Relaxed structures from a DFT study of Si substituting for Al at the Σ9 (221)[1-10] symmetric tilt grain boundary in CsCl-type NiAl

They can include metastable forms and reference structures, such as a clean host or a free molecule. Learned potentials proposed many of the starting structures, and made any amorphous part.

A periodic cell (Al83Ni84Si), relaxed in r2SCAN with the first 21 atoms held:
168
Lattice="6.075 6.075 0 -6.075 6.075 0 0 0 27.7289" pbc="T T T"
Al -4.05 4.291 0.31
Al 0 4.291 0.31
Al 4.05 4.291 0.31
Ni 0 2.107 1.282
Ni -4.05 6.519 1.345
Ni 0 6.519 1.345
Ni 4.05 6.519 1.345
Ni -2.025 8.182 1.282
Ni 2.025 8.182 1.282
Ni -2.025 4.365 26.165
Ni 2.025 4.366 26.165
Ni 0 10.44 26.165
Ni -4.05 5.968 26.339
Ni 0 5.968 26.339
Ni 4.05 5.968 26.339
Al -2.025 2.268 27.45
Al 2.025 2.268 27.45
Al 0 8.343 27.45
Al 0 0.327 27.491
Al -2.025 6.402 27.491
Al 2.025 6.402 27.491
Al -2.025 5.578 2.284
Al 2.025 5.578 2.284
Al 0 11.655 2.284
Al -2.025 2.73 2.747
Al 2.024 2.73 2.747
Ni -4.052 4.199 2.739
Ni -0.002 4.198 2.742
Ni 4.048 4.199 2.739
Al -0.001 8.806 2.745
Ni 0 1.582 3.665
Ni -2.025 7.657 3.66
Ni 2.024 7.657 3.66
Al -4.05 6.253 4.01
Al 0 6.253 4.01
Al 4.049 6.253 4.01
Ni -2.025 4.8 4.535
Ni 2.022 4.8 4.534
Ni -0.001 10.879 4.536
Al 0 3.511 5.047
Al -2.026 9.589 5.04
Al 2.025 9.588 5.04
Ni -2.026 2.154 5.445
Ni 2.025 2.154 5.444
Ni -0.001 8.233 5.439
Al 0 0.794 5.964
Al -2.025 6.869 5.955
Al 2.024 6.868 5.955
Ni -4.048 5.533 6.414
Ni 0 5.533 6.418
Ni 4.048 5.533 6.414
Al -2.024 4.173 6.916
Al 2.022 4.173 6.916
Al -0.001 10.252 6.916
Ni -0.002 2.817 7.418
Ni -2.03 8.895 7.398
Ni 2.026 8.895 7.398
Al -0.001 7.566 7.839
Al -4.053 7.556 7.852
Al 4.05 7.556 7.852
Ni -0.001 0.123 8.381
Ni -2.023 6.202 8.362
Ni 2.021 6.202 8.362
Al -4.047 4.849 8.786
Al -0.002 4.85 8.796
Al 4.043 4.849 8.786
Ni -2.02 3.534 9.309
Ni 2.018 3.534 9.308
Ni -0.001 9.618 9.307
Al -0.002 2.103 9.806
Al -2.032 8.193 9.778
Al 2.027 8.193 9.778
Ni -0.002 6.84 10.147
Ni -4.046 6.819 10.172
Ni 4.042 6.819 10.172
Al -2.024 5.583 10.889
Al 2.019 5.583 10.889
Al -0.002 11.641 10.918
Ni -4.038 4.114 11.086
Ni -0.001 4.106 11.106
Ni 4.035 4.113 11.086
Al -2.014 2.797 11.637
Al 2.008 2.797 11.637
Al -0.003 8.854 11.624
Ni -2.049 7.798 12.306
Ni 2.043 7.798 12.306
Ni -0.003 1.723 12.407
Ni -4.124 6.176 12.518
Ni -0.003 6.201 12.466
Ni 4.117 6.176 12.518
Al -0.003 3.85 13.598
Al -2.035 5.781 13.622
Al 2.029 5.781 13.622
Al -2.016 9.914 13.563
Al 2.01 9.914 13.563
Si -0.003 11.889 13.669
Al -4.026 7.919 14.178
Al -0.003 7.893 14.163
Al 4.021 7.918 14.178
Ni -0.003 10.121 15.085
Ni -2.043 4.023 15.154
Ni 2.037 4.023 15.155
Ni -4.078 5.685 15.179
Ni -0.003 5.675 15.209
Ni 4.073 5.685 15.179
Al -0.002 0.567 16.134
Al -2.035 6.602 16.138
Al 2.031 6.602 16.139
Al -0.001 3.39 16.608
Ni -4.048 7.994 16.601
Ni -0.001 7.999 16.581
Ni 4.047 7.994 16.601
Al -2.023 9.461 16.599
Al 2.021 9.461 16.599
Ni -2.021 4.529 17.531
Ni 2.021 4.529 17.532
Ni 0 10.61 17.493
Al -4.053 5.932 17.863
Al -0.001 5.937 17.864
Al 4.05 5.932 17.863
Ni -0.002 1.304 18.394
Ni -2.026 7.38 18.387
Ni 2.022 7.38 18.387
Al -2.026 2.592 18.903
Al 2.024 2.591 18.903
Al -0.001 8.674 18.888
Ni 0 3.949 19.303
Ni -2.025 10.025 19.293
Ni 2.024 10.024 19.293
Al -2.027 5.309 19.819
Al 2.025 5.31 19.819
Al -0.001 11.379 19.807
Ni -4.053 6.641 20.273
Ni -0.001 6.648 20.267
Ni 4.052 6.641 20.273
Al -0.001 1.921 20.776
Al -2.027 7.998 20.771
Al 2.024 7.998 20.771
Ni -2.025 3.275 21.262
Ni 2.022 3.275 21.262
Ni -0.001 9.349 21.254
Al -4.052 4.608 21.7
Al -0.001 4.612 21.702
Al 4.049 4.608 21.7
Ni -2.028 5.965 22.226
Ni 2.023 5.965 22.226
Ni -0.002 12.036 22.223
Al -0.002 7.316 22.647
Al -4.052 7.314 22.65
Al 4.049 7.314 22.65
Ni -0.001 2.553 23.167
Ni -2.028 8.627 23.165
Ni 2.024 8.627 23.165
Al -2.026 3.968 23.642
Al 2.024 3.968 23.642
Al -0.001 10.04 23.64
Ni -4.053 5.324 24.018
Ni -0.002 5.328 24.019
Ni 4.05 5.324 24.018
Al -0.001 0.505 24.746
Al -2.027 6.581 24.746
Al 2.025 6.581 24.746
Ni -4.053 8.045 24.959
Ni -0.002 8.044 24.958
Ni 4.049 8.045 24.959
Al 0 3.285 25.505
Al -2.026 9.358 25.504
Al 2.024 9.358 25.504

A periodic cell (Al83Ni84Si), relaxed in r2SCAN with the first 21 atoms held:
168
Lattice="6.075 6.075 0 -6.075 6.075 0 0 0 27.7289" pbc="T T T"
Al -4.05 4.291 0.31
Al 0 4.291 0.31
Al 4.05 4.291 0.31
Ni 0 2.107 1.282
Ni -4.05 6.519 1.345
Ni 0 6.519 1.345
Ni 4.05 6.519 1.345
Ni -2.025 8.182 1.282
Ni 2.025 8.182 1.282
Ni -2.025 4.365 26.165
Ni 2.025 4.366 26.165
Ni 0 10.44 26.165
Ni -4.05 5.968 26.339
Ni 0 5.968 26.339
Ni 4.05 5.968 26.339
Al -2.025 2.268 27.45
Al 2.025 2.268 27.45
Al 0 8.343 27.45
Al 0 0.327 27.491
Al -2.025 6.402 27.491
Al 2.025 6.402 27.491
Al -2.025 5.59 2.286
Al 2.025 5.589 2.286
Al 0 11.665 2.285
Al -2.026 2.74 2.743
Al 2.024 2.74 2.742
Ni -4.052 4.207 2.74
Ni -0.002 4.207 2.74
Ni 4.048 4.207 2.74
Al -0.001 8.815 2.742
Ni -0.001 1.597 3.663
Ni -2.026 7.673 3.664
Ni 2.024 7.672 3.663
Al -4.051 6.268 4.008
Al -0.001 6.268 4.008
Al 4.049 6.268 4.008
Ni -2.027 4.819 4.536
Ni 2.023 4.82 4.537
Ni -0.002 10.894 4.536
Al -0.001 3.531 5.042
Al -2.026 9.606 5.042
Al 2.024 9.606 5.042
Ni -2.026 2.175 5.44
Ni 2.024 2.175 5.44
Ni -0.001 8.25 5.44
Al -0.001 0.814 5.958
Al -2.026 6.889 5.958
Al 2.024 6.889 5.958
Ni -4.051 5.554 6.414
Ni 0 5.554 6.415
Ni 4.049 5.554 6.415
Al -2.026 4.199 6.916
Al 2.023 4.199 6.917
Al -0.002 10.274 6.916
Ni -0.003 2.845 7.402
Ni -2.027 8.92 7.402
Ni 2.022 8.921 7.403
Al -4.052 7.586 7.843
Al -0.002 7.586 7.844
Al 4.047 7.586 7.844
Ni -0.002 0.155 8.367
Ni -2.027 6.23 8.367
Ni 2.023 6.229 8.368
Al -4.053 4.878 8.79
Al -0.002 4.878 8.792
Al 4.047 4.878 8.792
Ni -2.026 3.567 9.306
Ni 2.023 3.566 9.309
Ni -0.003 9.642 9.306
Al -0.004 2.148 9.784
Al -2.028 8.223 9.784
Al 2.022 8.223 9.783
Ni -4.053 6.863 10.159
Ni -0.001 6.863 10.16
Ni 4.044 6.863 10.159
Al -2.025 5.612 10.888
Al 2.022 5.609 10.907
Al -0.006 11.687 10.888
Ni -4.052 4.146 11.097
Ni -0.002 4.144 11.098
Ni 4.048 4.144 11.098
Al -2.028 2.832 11.637
Al 2.021 2.824 11.642
Al -0.004 8.907 11.637
Ni -0.006 1.749 12.318
Ni -2.026 7.824 12.318
Ni 2.021 7.832 12.31
Ni -4.053 6.216 12.475
Ni 0.007 6.221 12.483
Ni 4.037 6.221 12.483
Al 0.015 3.861 13.588
Al -2.022 5.783 13.631
Al -2.047 9.936 13.588
Al 2.021 9.919 13.587
Al -0.01 11.857 13.631
Al 2.022 5.843 13.683
Al -4.054 7.892 14.177
Al -0.036 7.914 14.164
Al 4.078 7.914 14.164
Ni -2.007 4.012 15.158
Ni 2.022 3.988 15.152
Ni -4.053 5.666 15.201
Ni 0.059 5.684 15.243
Ni 3.984 5.684 15.244
Ni -0.025 10.087 15.159
Al -0.011 0.498 16.155
Si 2.022 6.526 16.22
Al -2.02 6.573 16.155
Al -0.018 3.333 16.626
Ni 0.064 7.935 16.587
Ni 3.985 7.936 16.587
Ni -4.051 7.962 16.608
Al -2.011 9.407 16.626
Al 2.023 9.452 16.575
Ni -2.035 4.492 17.536
Ni 2.024 4.538 17.505
Ni 0.009 10.567 17.536
Al -4.052 5.906 17.876
Al -0.015 5.894 17.886
Al 4.061 5.894 17.886
Ni -0.002 1.279 18.4
Ni 2.023 7.334 18.362
Ni -2.027 7.354 18.4
Al -2.028 2.558 18.9
Al 2.023 2.576 18.899
Al 0 8.633 18.9
Ni -0.003 3.919 19.309
Ni -2.023 9.994 19.308
Ni 2.024 9.992 19.304
Al -2.031 5.282 19.825
Al 2.023 5.278 19.824
Al 0.003 11.356 19.825
Ni -4.051 6.626 20.285
Ni -0.003 6.614 20.279
Ni 4.05 6.614 20.278
Al -0.003 1.899 20.78
Al -2.025 7.974 20.78
Al 2.023 7.968 20.77
Ni -2.032 3.25 21.262
Ni 2.023 3.25 21.264
Ni 0.003 9.325 21.262
Al -4.052 4.588 21.706
Al -0.004 4.587 21.708
Al 4.05 4.587 21.708
Ni -2.031 5.946 22.23
Ni 2.022 5.945 22.228
Ni 0 12.021 22.23
Al -4.052 7.298 22.659
Al -0.002 7.296 22.654
Al 4.048 7.296 22.654
Ni -0.002 2.537 23.171
Ni -2.027 8.612 23.171
Ni 2.023 8.611 23.167
Al -2.027 3.952 23.644
Al 2.024 3.954 23.644
Al -0.001 10.027 23.643
Ni -4.052 5.309 24.023
Ni -0.002 5.31 24.024
Ni 4.049 5.31 24.024
Al -0.001 0.495 24.747
Al -2.027 6.57 24.747
Al 2.024 6.57 24.746
Ni -4.053 8.039 24.964
Ni -0.002 8.037 24.961
Ni 4.047 8.038 24.961
Al -0.001 3.274 25.51
Al -2.026 9.349 25.51
Al 2.024 9.348 25.509

A periodic cell (Al83Ni84Si), relaxed in r2SCAN with the first 21 atoms held:
168
Lattice="6.075 6.075 0 -6.075 6.075 0 0 0 27.7289" pbc="T T T"
Al -4.05 4.291 0.31
Al 0 4.291 0.31
Al 4.05 4.291 0.31
Ni 0 2.107 1.282
Ni -4.05 6.519 1.345
Ni 0 6.519 1.345
Ni 4.05 6.519 1.345
Ni -2.025 8.182 1.282
Ni 2.025 8.182 1.282
Ni -2.025 4.365 26.165
Ni 2.025 4.366 26.165
Ni 0 10.44 26.165
Ni -4.05 5.968 26.339
Ni 0 5.968 26.339
Ni 4.05 5.968 26.339
Al -2.025 2.268 27.45
Al 2.025 2.268 27.45
Al 0 8.343 27.45
Al 0 0.327 27.491
Al -2.025 6.402 27.491
Al 2.025 6.402 27.491
Al -2.025 5.58 2.282
Al 2.025 5.58 2.282
Al 0 11.655 2.282
Al -2.026 2.732 2.743
Al 2.025 2.732 2.743
Ni -4.053 4.2 2.738
Ni -0.002 4.201 2.736
Ni 4.049 4.2 2.738
Al -0.001 8.806 2.744
Ni -0.001 1.585 3.657
Ni -2.026 7.658 3.66
Ni 2.025 7.658 3.66
Al -4.05 6.255 4.006
Al 0 6.255 4.007
Al 4.05 6.255 4.006
Ni -2.027 4.804 4.531
Ni 2.024 4.804 4.531
Ni -0.001 10.879 4.532
Al 0 3.517 5.034
Al -2.025 9.59 5.037
Al 2.024 9.59 5.037
Ni -2.024 2.16 5.434
Ni 2.023 2.159 5.433
Ni -0.001 8.232 5.439
Al 0 0.796 5.949
Al -2.027 6.869 5.954
Al 2.026 6.869 5.954
Ni -4.054 5.533 6.414
Ni 0 5.531 6.413
Ni 4.054 5.533 6.413
Al -2.028 4.177 6.912
Al 2.026 4.177 6.912
Al -0.001 10.25 6.913
Ni -0.001 2.825 7.386
Ni -2.026 8.897 7.393
Ni 2.022 8.898 7.393
Al -4.053 7.566 7.83
Al -0.001 7.558 7.84
Al 4.05 7.566 7.831
Ni -0.001 0.132 8.353
Ni -2.029 6.197 8.362
Ni 2.027 6.197 8.362
Al -4.054 4.848 8.793
Al 4.051 4.849 8.793
Al -0.002 4.852 8.788
Ni -2.031 3.541 9.308
Ni 2.029 3.541 9.307
Ni -0.001 9.611 9.318
Al -0.002 2.13 9.775
Al -2.039 8.19 9.758
Al 2.035 8.19 9.758
Ni -4.06 6.841 10.132
Ni 4.056 6.841 10.133
Ni -0.002 6.853 10.174
Al -2.05 5.571 10.887
Al 2.045 5.571 10.887
Al -0.002 11.689 10.896
Ni -0.001 4.118 11.089
Ni -1.949 10.167 11.116
Ni 1.947 10.166 11.117
Si -0.003 8.809 11.5
Al -2.053 2.789 11.637
Al 2.047 2.789 11.637
Ni -0.003 1.753 12.319
Ni -1.929 7.844 12.3
Ni 1.923 7.844 12.3
Ni -4.035 6.232 12.46
Ni -0.003 6.172 12.476
Ni 4.029 6.232 12.46
Al -0.003 3.85 13.579
Al -2.03 5.801 13.633
Al 2.024 5.801 13.634
Al -2.022 9.93 13.598
Al 2.015 9.93 13.598
Al -0.003 11.87 13.627
Al -0.004 7.932 14.138
Al -4.063 7.904 14.177
Al 4.057 7.904 14.178
Ni -2.028 4.014 15.152
Ni 2.022 4.015 15.152
Ni -4.049 5.68 15.209
Ni -0.003 5.686 15.196
Ni 4.044 5.68 15.209
Ni -0.003 10.098 15.163
Al -0.002 0.527 16.152
Al -2.025 6.607 16.151
Al 2.021 6.607 16.151
Al -0.002 3.38 16.608
Ni -4.049 7.988 16.606
Ni -0.001 7.989 16.597
Ni 4.047 7.988 16.606
Al -2.026 9.456 16.615
Al 2.023 9.456 16.615
Ni -2.025 4.523 17.53
Ni 2.024 4.523 17.53
Ni -0.001 10.597 17.537
Al -4.052 5.925 17.874
Al -0.002 5.927 17.868
Al 4.048 5.925 17.874
Ni -0.002 1.299 18.401
Ni -2.028 7.371 18.402
Ni 2.024 7.371 18.402
Al -2.027 2.587 18.907
Al 2.023 2.587 18.906
Al -0.002 8.659 18.904
Ni -0.001 3.944 19.304
Ni -2.025 10.017 19.308
Ni 2.024 10.016 19.308
Al -2.027 5.301 19.823
Al 2.024 5.301 19.823
Al -0.001 11.377 19.826
Ni -4.051 6.638 20.28
Ni -0.001 6.637 20.275
Ni 4.049 6.638 20.28
Al -0.002 1.918 20.78
Al -2.026 7.991 20.781
Al 2.023 7.991 20.781
Ni -2.028 3.269 21.266
Ni 2.024 3.269 21.266
Ni -0.002 9.343 21.266
Al -4.052 4.604 21.708
Al -0.002 4.604 21.706
Al 4.048 4.604 21.708
Ni -2.028 5.959 22.23
Ni 2.022 5.959 22.23
Ni -0.003 12.035 22.231
Al -4.052 7.309 22.656
Al -0.002 7.309 22.655
Al 4.048 7.31 22.656
Ni -0.002 2.549 23.17
Ni -2.027 8.623 23.171
Ni 2.022 8.623 23.171
Al -2.027 3.963 23.645
Al 2.024 3.963 23.645
Al -0.002 10.038 23.645
Ni -4.052 5.32 24.024
Ni -0.002 5.32 24.023
Ni 4.048 5.32 24.024
Al -0.001 0.503 24.748
Al -2.027 6.577 24.748
Al 2.024 6.578 24.748
Ni -4.052 8.044 24.962
Ni -0.002 8.043 24.962
Ni 4.048 8.043 24.962
Al -0.001 3.28 25.508
Al -2.026 9.354 25.509
Al 2.024 9.354 25.509

A periodic cell (Al83Ni84Si), relaxed in r2SCAN with the first 21 atoms held:
168
Lattice="6.075 6.075 0 -6.075 6.075 0 0 0 27.7289" pbc="T T T"
Al -4.05 4.291 0.31
Al 0 4.291 0.31
Al 4.05 4.291 0.31
Ni 0 2.107 1.282
Ni -4.05 6.519 1.345
Ni 0 6.519 1.345
Ni 4.05 6.519 1.345
Ni -2.025 8.182 1.282
Ni 2.025 8.182 1.282
Ni -2.025 4.365 26.165
Ni 2.025 4.366 26.165
Ni 0 10.44 26.165
Ni -4.05 5.968 26.339
Ni 0 5.968 26.339
Ni 4.05 5.968 26.339
Al -2.025 2.268 27.45
Al 2.025 2.268 27.45
Al 0 8.343 27.45
Al 0 0.327 27.491
Al -2.025 6.402 27.491
Al 2.025 6.402 27.491
Al -2.025 5.589 2.287
Al 2.025 5.589 2.287
Al 0 11.664 2.287
Al -2.026 2.738 2.744
Al 2.024 2.739 2.744
Ni -4.052 4.206 2.742
Ni -0.002 4.205 2.741
Ni 4.048 4.206 2.742
Al -0.001 8.813 2.744
Ni -0.001 1.596 3.665
Ni -2.026 7.67 3.666
Ni 2.024 7.67 3.666
Al -4.051 6.266 4.012
Al 0 6.265 4.011
Al 4.05 6.266 4.012
Ni -2.027 4.818 4.539
Ni 2.024 4.817 4.539
Ni -0.002 10.893 4.539
Al -0.001 3.529 5.045
Al -2.025 9.604 5.045
Al 2.024 9.604 5.046
Ni -2.027 2.173 5.444
Ni 2.024 2.173 5.443
Ni -0.001 8.246 5.444
Al -0.001 0.813 5.96
Al -2.026 6.886 5.961
Al 2.024 6.886 5.961
Ni -4.051 5.55 6.422
Ni -0.001 5.55 6.419
Ni 4.05 5.55 6.421
Al -2.027 4.195 6.922
Al 2.024 4.195 6.922
Al -0.002 10.269 6.921
Ni -0.002 2.844 7.407
Ni -2.026 8.916 7.407
Ni 2.021 8.916 7.408
Al -4.053 7.585 7.846
Al -0.002 7.58 7.85
Al 4.048 7.584 7.847
Ni -0.002 0.153 8.368
Ni -2.029 6.225 8.371
Ni 2.024 6.225 8.372
Al -4.054 4.872 8.8
Al -0.003 4.873 8.798
Al 4.049 4.872 8.8
Ni -2.027 3.562 9.318
Ni 2.022 3.562 9.317
Ni -0.002 9.629 9.312
Al -0.003 2.153 9.793
Al -2.03 8.216 9.793
Al 2.023 8.215 9.794
Ni -4.06 6.863 10.157
Ni -0.004 6.855 10.168
Ni 4.054 6.863 10.157
Al -2.033 5.608 10.888
Al 2.026 5.609 10.888
Al -0.003 11.678 10.887
Ni -4.056 4.128 11.111
Ni 4.051 4.129 11.111
Ni -0.003 4.159 11.12
Al -2.029 2.819 11.653
Al 2.021 2.819 11.653
Al -0.004 8.895 11.652
Ni -0.004 1.736 12.321
Ni -2.029 7.815 12.34
Ni 2.019 7.816 12.345
Ni -4.057 6.21 12.473
Ni 4.049 6.21 12.473
Ni -0.004 6.269 12.515
Al -0.004 3.836 13.597
Al -2.049 5.757 13.621
Al 2.042 5.756 13.621
Al -2.042 9.894 13.588
Al 2.035 9.895 13.588
Al -0.004 11.829 13.633
Si 0 7.87 14.143
Al -4.078 7.877 14.183
Al 4.069 7.878 14.184
Ni -0.003 5.727 15.142
Ni -0.004 9.953 15.072
Ni -2.021 4.001 15.159
Ni 2.014 4 15.159
Ni -4.084 5.626 15.219
Ni 4.077 5.626 15.219
Al -0.003 0.542 16.144
Al -2.049 6.551 16.15
Al 2.044 6.551 16.15
Ni -0.001 7.933 16.522
Al -0.002 3.371 16.61
Ni -4.05 7.963 16.604
Ni 4.046 7.963 16.605
Al -2.036 9.424 16.629
Al 2.032 9.424 16.629
Ni -2.029 4.496 17.544
Ni 2.027 4.496 17.543
Ni -0.001 10.583 17.459
Al -4.06 5.905 17.876
Al -0.002 5.907 17.857
Al 4.055 5.905 17.877
Ni -0.003 1.288 18.402
Ni -2.028 7.354 18.384
Ni 2.023 7.354 18.385
Al -2.028 2.565 18.911
Al 2.024 2.564 18.911
Al -0.002 8.646 18.852
Ni -0.001 3.932 19.305
Ni -2.02 9.996 19.298
Ni 2.017 9.996 19.299
Al -2.03 5.289 19.823
Al 2.026 5.288 19.823
Al -0.002 11.355 19.796
Ni -4.06 6.619 20.282
Ni -0.001 6.63 20.258
Ni 4.056 6.619 20.282
Al -0.002 1.905 20.78
Al -2.028 7.976 20.77
Al 2.024 7.976 20.77
Ni -0.002 9.328 21.233
Ni -2.024 3.257 21.268
Ni 2.02 3.256 21.268
Al -4.055 4.588 21.701
Al -0.002 4.599 21.703
Al 4.05 4.588 21.701
Ni -2.031 5.95 22.227
Ni 2.025 5.949 22.227
Ni -0.003 12.021 22.22
Al -0.002 7.303 22.643
Al -4.054 7.299 22.655
Al 4.05 7.299 22.655
Ni -0.002 2.544 23.17
Ni -2.029 8.613 23.165
Ni 2.024 8.613 23.165
Al -2.026 3.957 23.644
Al 2.023 3.957 23.644
Al -0.002 10.025 23.633
Ni -4.056 5.31 24.021
Ni -0.002 5.319 24.02
Ni 4.052 5.31 24.021
Al -0.001 0.496 24.744
Al -2.029 6.572 24.745
Al 2.026 6.572 24.745
Ni -4.055 8.04 24.961
Ni -0.003 8.037 24.956
Ni 4.05 8.04 24.961
Al -0.001 3.279 25.507
Al -2.025 9.35 25.506
Al 2.024 9.35 25.506

A periodic cell (Al83Ni84Si), relaxed in r2SCAN with the first 21 atoms held:
168
Lattice="6.075 6.075 0 -6.075 6.075 0 0 0 27.7289" pbc="T T T"
Al -4.05 4.291 0.31
Al 0 4.291 0.31
Al 4.05 4.291 0.31
Ni 0 2.107 1.282
Ni -4.05 6.519 1.345
Ni 0 6.519 1.345
Ni 4.05 6.519 1.345
Ni -2.025 8.182 1.282
Ni 2.025 8.182 1.282
Ni -2.025 4.365 26.165
Ni 2.025 4.366 26.165
Ni 0 10.44 26.165
Ni -4.05 5.968 26.339
Ni 0 5.968 26.339
Ni 4.05 5.968 26.339
Al -2.025 2.268 27.45
Al 2.025 2.268 27.45
Al 0 8.343 27.45
Al 0 0.327 27.491
Al -2.025 6.402 27.491
Al 2.025 6.402 27.491
Al -2.026 5.587 2.287
Al 2.025 5.592 2.286
Al 0.001 11.662 2.287
Al -2.024 2.738 2.744
Al 2.024 2.738 2.742
Ni -4.052 4.203 2.745
Ni -0.001 4.206 2.738
Ni 4.046 4.206 2.739
Al -0.002 8.813 2.744
Ni 0.004 1.592 3.663
Ni -2.03 7.667 3.663
Ni 2.024 7.675 3.668
Al -4.051 6.261 4.017
Al -0.001 6.266 4.007
Al 4.05 6.266 4.007
Ni -2.027 4.815 4.54
Ni 2.023 4.821 4.535
Ni -0.001 10.89 4.54
Al 0 3.529 5.038
Al -2.027 9.604 5.038
Al 2.024 9.605 5.054
Ni -2.023 2.172 5.439
Ni 2.024 2.173 5.441
Ni -0.004 8.247 5.439
Al 0.002 0.808 5.957
Al -2.028 6.883 5.958
Al 2.024 6.891 5.962
Ni -4.051 5.549 6.443
Ni 0 5.549 6.411
Ni 4.049 5.549 6.411
Al -2.028 4.192 6.923
Al 2.023 4.198 6.914
Al 0 10.267 6.923
Ni 0.002 2.839 7.391
Ni -2.031 8.914 7.391
Ni 2.023 8.92 7.426
Al -0.004 7.583 7.838
Al 4.05 7.583 7.838
Al -4.052 7.585 7.853
Ni 0.008 0.149 8.364
Ni -2.037 6.223 8.365
Ni 2.023 6.226 8.374
Al -4.052 4.875 8.836
Al -0.008 4.864 8.783
Al 4.054 4.864 8.782
Ni -2.036 3.555 9.321
Ni 2.023 3.571 9.304
Ni 0.006 9.63 9.321
Al 0.001 2.15 9.777
Al -2.031 8.224 9.777
Al 2.022 8.209 9.815
Ni -0.016 6.844 10.128
Ni 4.061 6.844 10.129
Ni -4.052 6.889 10.19
Al -2.034 5.604 10.878
Al 2.022 5.626 10.893
Al 0.003 11.679 10.878
Ni -0.015 4.147 11.101
Ni 4.061 4.147 11.101
Ni -4.052 4.101 11.175
Al -2.009 2.781 11.633
Al 2.022 2.866 11.646
Al -0.023 8.855 11.633
Ni 0.027 1.735 12.304
Ni -2.06 7.81 12.304
Ni -4.054 6.152 12.5
Ni 0.014 6.245 12.458
Ni 4.028 6.245 12.458
Ni 2.021 7.918 12.464
Al -0.003 3.832 13.583
Al -2.003 5.781 13.619
Al 2.021 5.776 13.628
Al -2.03 9.907 13.583
Si 2.021 9.975 13.597
Al -0.03 11.857 13.619
Al -4.054 7.887 14.159
Al 0.016 7.884 14.188
Al 4.025 7.885 14.188
Ni -2.091 3.99 15.112
Ni 2.021 3.993 15.144
Ni 0.058 10.065 15.112
Ni -4.054 5.646 15.174
Ni -0.014 5.643 15.215
Ni 4.056 5.643 15.214
Al 0.003 0.509 16.143
Al -2.035 6.584 16.143
Al 2.021 6.584 16.148
Al -0.009 3.359 16.59
Ni -4.052 7.963 16.591
Ni -0.007 7.964 16.604
Ni 4.053 7.964 16.604
Al -2.021 9.434 16.59
Al 2.022 9.416 16.65
Ni -2.02 4.499 17.511
Ni 2.023 4.503 17.519
Ni -0.009 10.573 17.511
Al -4.053 5.904 17.864
Al -0.004 5.905 17.871
Al 4.048 5.905 17.871
Ni -0.004 1.285 18.392
Ni 2.022 7.349 18.402
Ni -2.027 7.359 18.392
Al -2.029 2.571 18.904
Al 2.022 2.57 18.897
Al -0.001 8.646 18.904
Ni -0.003 3.925 19.3
Ni -2.026 10 19.3
Ni 2.023 10.003 19.301
Al -2.027 5.286 19.812
Al 2.023 5.283 19.818
Al -0.003 11.361 19.812
Ni -4.052 6.623 20.269
Ni -0.002 6.622 20.277
Ni 4.048 6.622 20.277
Al -0.003 1.902 20.776
Al -2.027 7.977 20.775
Al 2.022 7.979 20.779
Ni -2.028 3.257 21.264
Ni 2.022 3.255 21.259
Ni -0.003 9.332 21.264
Al -4.053 4.594 21.703
Al -0.002 4.591 21.703
Al 4.047 4.591 21.703
Ni -2.027 5.948 22.225
Ni 2.021 5.948 22.226
Ni -0.005 12.023 22.225
Al -4.053 7.299 22.65
Al -0.002 7.3 22.654
Al 4.047 7.3 22.654
Ni -0.003 2.539 23.168
Ni -2.027 8.614 23.168
Ni 2.022 8.616 23.168
Al -2.027 3.956 23.643
Al 2.023 3.954 23.641
Al -0.002 10.031 23.643
Ni -4.052 5.314 24.021
Ni -0.002 5.312 24.022
Ni 4.047 5.312 24.022
Al -0.002 0.497 24.745
Al -2.026 6.572 24.745
Al 2.023 6.572 24.745
Ni -4.053 8.039 24.959
Ni -0.002 8.04 24.96
Ni 4.047 8.04 24.961
Al -0.001 3.275 25.508
Al -2.026 9.35 25.508
Al 2.024 9.351 25.508
